Relaxed structures from a DFT study of S on As's site at the As core of the perfect 60° dislocation in GaAs (F-43m)

They can include metastable forms and reference structures, such as a clean host or a free molecule. Learned potentials proposed many of the starting structures, and made any amorphous part.

The defect in the dipole's cell (As287Ga288S), relaxed in r2SCAN:
576
Lattice="18.9511 -19.7375 -0.8986 22.6495 19.7375 0.508 0 0 16.0337" pbc="T T T"
As 24.839 -0.441 -0.223
As 23.03 -3.721 0.025
Ga 18.342 -2.888 0.022
Ga 25.333 -2.879 0.02
Ga 23.192 -6.186 0.148
As 16.097 -3.751 0.132
As 20.647 -16.877 0.208
Ga 23.038 -16.061 0.211
As 23.196 -13.586 0.234
Ga 25.559 -12.789 0.245
As 25.613 -10.294 0.228
Ga 20.937 -9.467 0.229
As 20.885 -7.005 0.177
As 27.96 -6.926 0.202
As 30.338 -3.442 0.189
Ga 16.124 -16.037 0.269
As 16.278 -13.581 0.334
Ga 18.587 -12.753 0.271
As 18.632 -10.297 0.28
Ga 27.953 -9.443 0.256
Ga 16.27 -6.19 0.251
Ga 30.301 -6 0.268
Ga 14.065 -9.451 0.41
As 14.001 -7.022 0.433
As 11.783 -10.266 0.526
Ga 11.631 -2.962 0.473
Ga 32.871 -2.742 0.493
As 11.088 -0.594 0.479
Ga 9.461 -6.337 0.642
As 7.155 -7.044 0.729
As 40.404 -0.443 0.66
As 33.496 -0.319 0.741
Ga 35.904 0.448 0.693
As 9.454 -3.948 0.764
As 36.46 2.872 0.84
Ga 5.133 -2.869 0.865
As 5.527 -0.435 1.009
Ga 7.902 0.284 1.004
Ga 1.178 0.427 1.047
Ga 32.143 3.978 1.011
Ga 34.446 7.063 0.968
As 8.802 2.657 1.125
As 29.907 3.117 1.146
As 32.135 6.368 1.066
Ga 11.374 3.42 1.241
As 11.315 5.983 1.235
Ga 27.566 7.079 1.241
Ga 29.816 10.288 1.165
Ga 13.655 6.91 1.317
As 13.657 9.434 1.267
As 27.524 9.497 1.258
Ga 16.001 10.263 1.343
Ga 22.972 10.276 1.348
Ga 25.317 13.584 1.336
Ga 25.454 3.74 1.412
As 18.416 6.147 1.401
As 25.319 6.185 1.352
Ga 20.719 6.977 1.399
As 20.67 9.439 1.373
As 23.016 12.731 1.376
As 16.057 12.753 1.35
Ga 18.415 13.552 1.392
As 25.469 16.03 1.412
As 14.47 -0.535 1.538
As 16.28 2.829 1.451
As 23.221 2.854 1.503
Ga 18.577 3.68 1.485
As 18.604 16.018 1.454
Ga 20.976 16.858 1.46
Ga 16.706 0.379 1.686
Ga 23.639 0.415 1.736
As 21.387 -0.45 1.757
As 28.283 -0.361 1.773
As 19.532 -3.724 2.043
Ga 21.809 -2.892 1.997
As 26.613 -3.664 2.068
Ga 14.94 -2.911 2.125
Ga 28.954 -2.776 2.123
Ga 30.272 0.909 2.064
Ga 19.544 -16.04 2.222
Ga 22.05 -12.754 2.238
As 22.102 -10.286 2.233
Ga 24.432 -9.471 2.223
As 17.429 -7.018 2.247
As 24.398 -6.992 2.166
Ga 19.709 -6.179 2.172
Ga 26.722 -6.146 2.186
As 17.201 -16.889 2.26
As 19.717 -13.579 2.266
As 29.117 -10.307 2.276
Ga 17.492 -9.464 2.287
As 31.476 -6.892 2.304
Ga 15.184 -12.722 2.352
As 15.202 -10.285 2.389
Ga 12.859 -6.198 2.458
Ga 33.851 -6.126 2.451
As 12.727 -3.769 2.479
As 34.007 -3.64 2.504
Ga 10.639 -9.485 2.553
As 10.608 -7.08 2.619
Ga 36.44 -2.864 2.567
Ga 6.048 -6.208 2.748
As 36.956 -0.432 2.686
Ga 39.337 0.416 2.675
Ga 8.367 -3.063 2.772
Ga 32.57 0.735 2.789
As 6.082 -3.793 2.866
Ga 35.464 3.799 2.863
As 35.541 6.223 2.95
S 8.405 -0.759 2.982
As 2.245 -0.432 3.041
As 33.174 3.091 2.983
As 5.215 2.808 3.106
Ga 7.654 3.582 3.097
Ga 31.002 7.131 3.092
Ga 4.656 0.352 3.154
Ga 28.766 3.913 3.167
As 7.769 6.085 3.15
As 28.724 6.321 3.229
Ga 10.135 6.911 3.197
As 30.969 9.534 3.151
Ga 12.491 10.315 3.249
As 12.733 2.767 3.292
As 14.907 6.146 3.346
As 24.11 9.449 3.347
Ga 26.389 10.301 3.278
As 26.406 12.731 3.326
As 26.606 2.914 3.424
Ga 15.044 3.669 3.407
As 21.888 6.154 3.411
Ga 17.229 6.977 3.391
Ga 24.165 7.002 3.361
As 17.187 9.45 3.357
Ga 19.513 10.265 3.376
As 19.565 12.729 3.395
Ga 21.891 13.56 3.391
Ga 24.405 16.882 3.439
Ga 13.422 0.347 3.506
As 19.781 2.85 3.52
Ga 22.052 3.698 3.493
As 22.074 16.016 3.455
As 17.935 -0.446 3.749
Ga 20.19 0.402 3.72
Ga 27.054 0.496 3.725
As 24.837 -0.438 3.785
As 23.027 -3.718 4.031
Ga 18.356 -2.883 4.028
Ga 25.331 -2.876 4.028
As 16.117 -3.754 4.134
As 20.654 -16.881 4.215
Ga 23.047 -16.053 4.204
As 23.198 -13.581 4.239
Ga 25.562 -12.79 4.248
As 25.614 -10.295 4.236
Ga 20.937 -9.465 4.234
As 20.884 -7.003 4.182
As 27.961 -6.928 4.215
Ga 23.191 -6.184 4.155
As 30.337 -3.442 4.198
Ga 16.124 -16.036 4.276
As 16.279 -13.58 4.34
Ga 18.587 -12.75 4.275
As 18.631 -10.293 4.284
Ga 27.956 -9.449 4.273
Ga 16.282 -6.192 4.252
Ga 30.301 -6 4.279
Ga 14.072 -9.46 4.406
As 14.015 -7.035 4.422
As 11.786 -10.266 4.529
Ga 11.663 -2.914 4.543
Ga 32.87 -2.742 4.502
Ga 9.472 -6.261 4.63
As 11.495 -0.475 4.609
As 7.17 -7.009 4.732
As 9.458 -3.847 4.746
As 40.405 -0.442 4.671
As 33.495 -0.318 4.748
Ga 35.904 0.447 4.702
As 36.46 2.872 4.847
Ga 5.083 -2.809 4.887
Ga 9.257 0.36 4.875
Ga 32.142 3.978 5.018
Ga 34.446 7.063 4.974
As 5.828 -0.518 5.067
Ga 1.18 0.419 5.051
As 8.974 2.802 5.07
As 32.135 6.368 5.072
As 29.906 3.118 5.153
Ga 11.411 3.621 5.212
As 11.341 6.108 5.219
Ga 29.827 10.316 5.175
Ga 13.685 6.951 5.328
Ga 27.571 7.09 5.251
As 13.672 9.462 5.278
As 27.534 9.512 5.266
Ga 25.311 13.574 5.349
Ga 25.456 3.745 5.422
As 18.416 6.153 5.413
As 25.324 6.192 5.362
Ga 20.718 6.98 5.411
As 20.667 9.439 5.383
Ga 16.012 10.277 5.355
Ga 22.969 10.273 5.359
As 23.011 12.725 5.388
As 16.064 12.763 5.361
Ga 18.42 13.557 5.404
As 25.457 16.011 5.429
As 16.291 2.828 5.463
As 23.222 2.857 5.515
Ga 18.579 3.69 5.502
As 18.609 16.021 5.466
Ga 20.981 16.859 5.473
As 14.633 -0.515 5.627
Ga 23.637 0.416 5.748
As 21.384 -0.447 5.775
As 28.281 -0.361 5.782
Ga 16.822 0.399 5.767
Ga 21.811 -2.89 6.008
As 19.536 -3.725 6.052
As 26.61 -3.664 6.076
Ga 14.985 -2.909 6.138
Ga 28.952 -2.776 6.131
Ga 30.27 0.909 6.071
Ga 19.544 -16.037 6.222
Ga 22.049 -12.751 6.242
As 22.1 -10.283 6.24
Ga 24.432 -9.47 6.23
As 24.396 -6.991 6.174
Ga 19.711 -6.18 6.179
Ga 26.72 -6.145 6.196
As 17.201 -16.886 6.267
As 19.716 -13.576 6.271
As 29.12 -10.322 6.298
Ga 17.492 -9.463 6.293
As 17.431 -7.019 6.255
As 31.475 -6.893 6.315
Ga 15.185 -12.721 6.357
As 15.202 -10.285 6.394
Ga 10.636 -9.473 6.545
Ga 12.885 -6.243 6.452
Ga 33.85 -6.126 6.461
As 12.789 -3.829 6.47
As 34.006 -3.64 6.514
As 10.608 -7.065 6.602
Ga 36.439 -2.863 6.577
As 36.955 -0.431 6.696
Ga 12.6 0.229 6.735
Ga 39.338 0.418 6.684
Ga 6.069 -6.194 6.766
As 6.127 -3.773 6.845
Ga 8.417 -3.044 6.811
Ga 32.567 0.736 6.796
Ga 35.463 3.8 6.87
Ga 4.652 0.345 6.975
As 33.174 3.091 6.99
As 35.541 6.224 6.955
As 9.06 -0.698 7.112
As 2.242 -0.436 7.052
As 5.226 2.799 7.084
Ga 7.678 3.547 7.099
As 7.779 6.063 7.139
Ga 31.002 7.132 7.098
As 12.607 2.713 7.191
Ga 28.767 3.913 7.175
As 28.724 6.32 7.237
Ga 10.145 6.887 7.231
As 30.969 9.535 7.156
Ga 12.49 10.312 7.264
Ga 26.395 10.308 7.287
As 26.423 12.74 7.335
As 26.607 2.913 7.433
Ga 14.973 3.566 7.409
As 14.872 6.077 7.353
As 21.889 6.155 7.42
Ga 17.196 6.939 7.404
Ga 24.166 7.005 7.37
As 17.173 9.424 7.367
As 24.115 9.453 7.355
Ga 19.5 10.25 7.388
As 19.56 12.718 7.406
Ga 21.887 13.554 7.403
Ga 24.404 16.878 7.446
As 19.782 2.846 7.532
Ga 22.05 3.699 7.505
As 22.072 16.012 7.471
Ga 27.054 0.496 7.735
As 17.969 -0.453 7.814
As 24.836 -0.438 7.797
Ga 20.211 0.402 7.76
As 23.027 -3.72 8.042
Ga 18.356 -2.895 8.04
Ga 25.33 -2.877 8.038
As 20.655 -16.875 8.216
Ga 23.051 -16.058 8.187
As 23.2 -13.585 8.24
Ga 25.567 -12.802 8.243
As 25.615 -10.302 8.238
Ga 20.935 -9.463 8.242
As 20.882 -7.001 8.192
As 27.959 -6.93 8.224
Ga 23.19 -6.185 8.164
As 16.119 -3.762 8.169
As 30.335 -3.443 8.206
Ga 16.122 -16.032 8.282
As 16.277 -13.577 8.348
Ga 18.586 -12.747 8.282
As 18.629 -10.291 8.293
Ga 27.955 -9.45 8.283
Ga 16.285 -6.193 8.263
Ga 30.299 -6.002 8.288
Ga 14.074 -9.47 8.416
As 14.021 -7.05 8.435
As 11.782 -10.262 8.526
Ga 11.677 -2.987 8.487
Ga 32.867 -2.742 8.51
As 11.172 -0.614 8.454
Ga 9.473 -6.332 8.646
As 7.165 -7.039 8.743
As 40.405 -0.442 8.681
Ga 35.897 0.45 8.708
As 9.479 -3.949 8.755
As 33.49 -0.318 8.756
Ga 5.169 -2.863 8.886
As 36.458 2.874 8.855
Ga 32.143 3.978 9.025
Ga 34.444 7.066 8.977
As 5.686 -0.441 9.054
Ga 1.182 0.428 9.052
Ga 8.099 0.359 9.075
As 8.822 2.743 9.145
As 32.135 6.367 9.079
As 29.907 3.115 9.161
Ga 11.363 3.401 9.232
As 11.321 5.97 9.243
Ga 29.818 10.293 9.184
Ga 13.651 6.899 9.329
Ga 27.567 7.08 9.26
As 13.657 9.426 9.284
As 27.526 9.499 9.275
Ga 25.454 3.741 9.431
As 18.401 6.126 9.42
As 25.32 6.186 9.37
Ga 20.705 6.966 9.418
As 20.665 9.431 9.391
Ga 15.998 10.258 9.361
Ga 22.969 10.273 9.366
As 16.056 12.749 9.369
As 23.022 12.73 9.395
Ga 18.414 13.549 9.412
Ga 25.326 13.587 9.355
As 25.495 16.036 9.433
As 14.437 -0.648 9.502
As 16.239 2.777 9.469
As 23.221 2.853 9.524
Ga 18.536 3.652 9.5
As 18.604 16.016 9.476
Ga 20.976 16.858 9.482
Ga 16.624 0.307 9.736
As 21.397 -0.452 9.8
As 28.283 -0.362 9.79
Ga 23.645 0.415 9.766
Ga 21.811 -2.895 10.022
As 19.535 -3.728 10.07
As 26.61 -3.666 10.085
Ga 28.952 -2.778 10.14
Ga 30.271 0.908 10.081
Ga 19.542 -16.03 10.224
Ga 22.049 -12.75 10.245
As 22.099 -10.283 10.246
Ga 24.433 -9.477 10.236
As 24.397 -6.997 10.182
Ga 19.709 -6.182 10.194
Ga 26.72 -6.148 10.204
Ga 14.974 -2.908 10.186
As 17.198 -16.884 10.272
As 19.714 -13.571 10.278
As 29.12 -10.337 10.3
Ga 17.49 -9.465 10.305
As 17.429 -7.022 10.269
As 31.473 -6.901 10.321
Ga 15.184 -12.722 10.369
As 15.2 -10.288 10.408
Ga 12.873 -6.256 10.458
Ga 33.847 -6.131 10.467
As 12.774 -3.854 10.465
As 34.002 -3.643 10.521
Ga 10.638 -9.505 10.56
As 10.61 -7.109 10.621
Ga 36.433 -2.865 10.583
As 36.945 -0.431 10.701
Ga 39.322 0.422 10.683
Ga 6.072 -6.204 10.77
Ga 8.461 -3.083 10.806
Ga 32.568 0.736 10.806
As 6.158 -3.777 10.871
Ga 35.463 3.803 10.878
As 33.175 3.091 10.999
As 35.538 6.228 10.962
As 9.053 -0.718 11.102
As 2.257 -0.423 11.052
Ga 4.647 0.419 11.067
As 5.203 2.849 11.11
Ga 7.647 3.612 11.143
Ga 31 7.121 11.108
Ga 28.767 3.907 11.183
As 7.764 6.1 11.167
As 28.722 6.313 11.246
Ga 10.148 6.865 11.229
As 30.966 9.521 11.166
As 12.672 2.649 11.282
Ga 12.487 10.302 11.267
Ga 26.393 10.305 11.294
As 26.423 12.739 11.343
Ga 13.199 0.154 11.4
As 26.607 2.909 11.441
Ga 14.977 3.607 11.415
As 14.877 6.099 11.36
As 21.883 6.149 11.427
Ga 17.202 6.947 11.408
Ga 24.161 7.001 11.377
As 17.176 9.428 11.374
As 24.112 9.45 11.363
Ga 19.503 10.253 11.394
As 19.564 12.721 11.412
Ga 21.893 13.558 11.407
Ga 24.422 16.882 11.449
As 19.765 2.839 11.533
Ga 22.038 3.691 11.508
As 22.085 16.016 11.473
Ga 27.059 0.493 11.745
As 17.911 -0.465 11.775
As 24.844 -0.441 11.809
Ga 20.166 0.394 11.753
Ga 25.332 -2.879 12.048
As 23.03 -3.724 12.052
Ga 18.348 -2.893 12.056
As 20.638 -16.87 12.225
Ga 23.021 -16.033 12.214
As 20.883 -7.007 12.203
As 27.96 -6.936 12.23
Ga 23.191 -6.189 12.173
As 16.118 -3.785 12.178
As 30.336 -3.446 12.214
Ga 16.125 -16.033 12.292
As 23.191 -13.568 12.254
Ga 25.56 -12.787 12.271
Ga 18.586 -12.749 12.293
As 18.628 -10.294 12.305
As 25.612 -10.294 12.255
Ga 20.936 -9.469 12.253
Ga 27.958 -9.459 12.288
Ga 16.278 -6.213 12.283
Ga 30.299 -6.005 12.294
As 16.276 -13.577 12.36
Ga 14.069 -9.47 12.431
As 11.153 -0.628 12.41
As 11.782 -10.273 12.547
As 14.009 -7.05 12.45
Ga 11.646 -3.007 12.47
Ga 32.867 -2.743 12.518
Ga 9.472 -6.358 12.654
As 40.39 -0.439 12.675
Ga 35.899 0.451 12.719
As 7.16 -7.048 12.752
As 9.467 -3.977 12.774
As 33.491 -0.318 12.766
Ga 5.161 -2.863 12.897
As 36.459 2.876 12.863
Ga 1.153 0.436 13.041
Ga 32.143 3.975 13.035
Ga 34.445 7.058 12.992
As 5.694 -0.448 13.082
Ga 8.134 0.324 13.095
As 8.823 2.733 13.147
As 32.135 6.363 13.089
As 29.908 3.113 13.171
Ga 11.366 3.423 13.244
Ga 29.815 10.284 13.191
As 11.319 5.98 13.255
Ga 13.652 6.904 13.339
Ga 27.565 7.076 13.266
As 13.657 9.429 13.293
As 27.523 9.495 13.283
Ga 25.452 3.738 13.436
As 18.405 6.137 13.428
As 25.318 6.183 13.377
Ga 20.71 6.971 13.425
As 20.667 9.434 13.398
Ga 15.999 10.258 13.368
Ga 22.97 10.275 13.374
As 16.057 12.749 13.375
As 23.021 12.732 13.403
Ga 18.414 13.55 13.417
Ga 25.326 13.584 13.362
As 25.492 16.034 13.44
As 16.252 2.814 13.475
As 23.218 2.851 13.527
Ga 18.554 3.667 13.511
As 18.604 16.016 13.478
Ga 20.975 16.858 13.481
As 14.43 -0.56 13.607
Ga 16.667 0.364 13.72
As 21.384 -0.455 13.789
As 28.286 -0.363 13.8
Ga 23.635 0.412 13.765
Ga 21.809 -2.896 14.028
As 19.533 -3.73 14.077
As 26.613 -3.666 14.092
Ga 14.931 -2.931 14.142
Ga 28.955 -2.779 14.148
Ga 30.274 0.907 14.094
Ga 19.541 -16.035 14.245
Ga 24.43 -9.471 14.25
As 24.397 -6.993 14.192
Ga 19.709 -6.184 14.201
Ga 26.721 -6.146 14.209
As 17.199 -16.887 14.284
As 19.714 -13.576 14.29
Ga 22.048 -12.753 14.267
As 22.1 -10.286 14.259
As 29.119 -10.337 14.31
Ga 17.491 -9.469 14.319
As 17.428 -7.025 14.285
As 31.474 -6.899 14.329
Ga 15.183 -12.719 14.382
As 15.197 -10.282 14.424
Ga 12.864 -6.239 14.471
Ga 33.848 -6.13 14.475
As 12.731 -3.826 14.479
As 34.005 -3.642 14.528
Ga 10.637 -9.499 14.576
As 10.604 -7.1 14.643
Ga 36.437 -2.864 14.589
As 36.954 -0.431 14.71
Ga 39.336 0.418 14.698
Ga 6.07 -6.206 14.777
Ga 8.453 -3.086 14.813
Ga 32.57 0.736 14.817
As 6.15 -3.778 14.879
Ga 35.465 3.8 14.889
As 2.196 -0.423 15.039
Ga 4.549 0.434 15.032
As 33.175 3.091 15.009
As 35.54 6.224 14.976
As 9.032 -0.723 15.145
As 5.188 2.846 15.111
Ga 31 7.122 15.116
Ga 7.649 3.582 15.155
Ga 28.766 3.907 15.191
As 7.763 6.081 15.181
Ga 10.142 6.865 15.241
As 30.966 9.522 15.174
As 12.671 2.694 15.301
As 28.722 6.314 15.254
Ga 12.486 10.304 15.276
Ga 26.394 10.306 15.302
As 26.605 2.91 15.447
Ga 14.997 3.619 15.437
As 14.881 6.107 15.371
As 21.888 6.153 15.434
Ga 17.208 6.954 15.418
Ga 24.165 7.003 15.384
As 17.178 9.433 15.382
As 24.113 9.452 15.371
Ga 19.505 10.255 15.402
As 19.561 12.722 15.419
As 26.421 12.74 15.352
Ga 21.888 13.557 15.414
Ga 13.099 0.222 15.469
As 19.779 2.846 15.54
Ga 22.05 3.696 15.515
As 22.072 16.015 15.477
Ga 24.405 16.877 15.452
Ga 20.179 0.4 15.748
As 17.921 -0.454 15.765
Ga 27.056 0.493 15.75
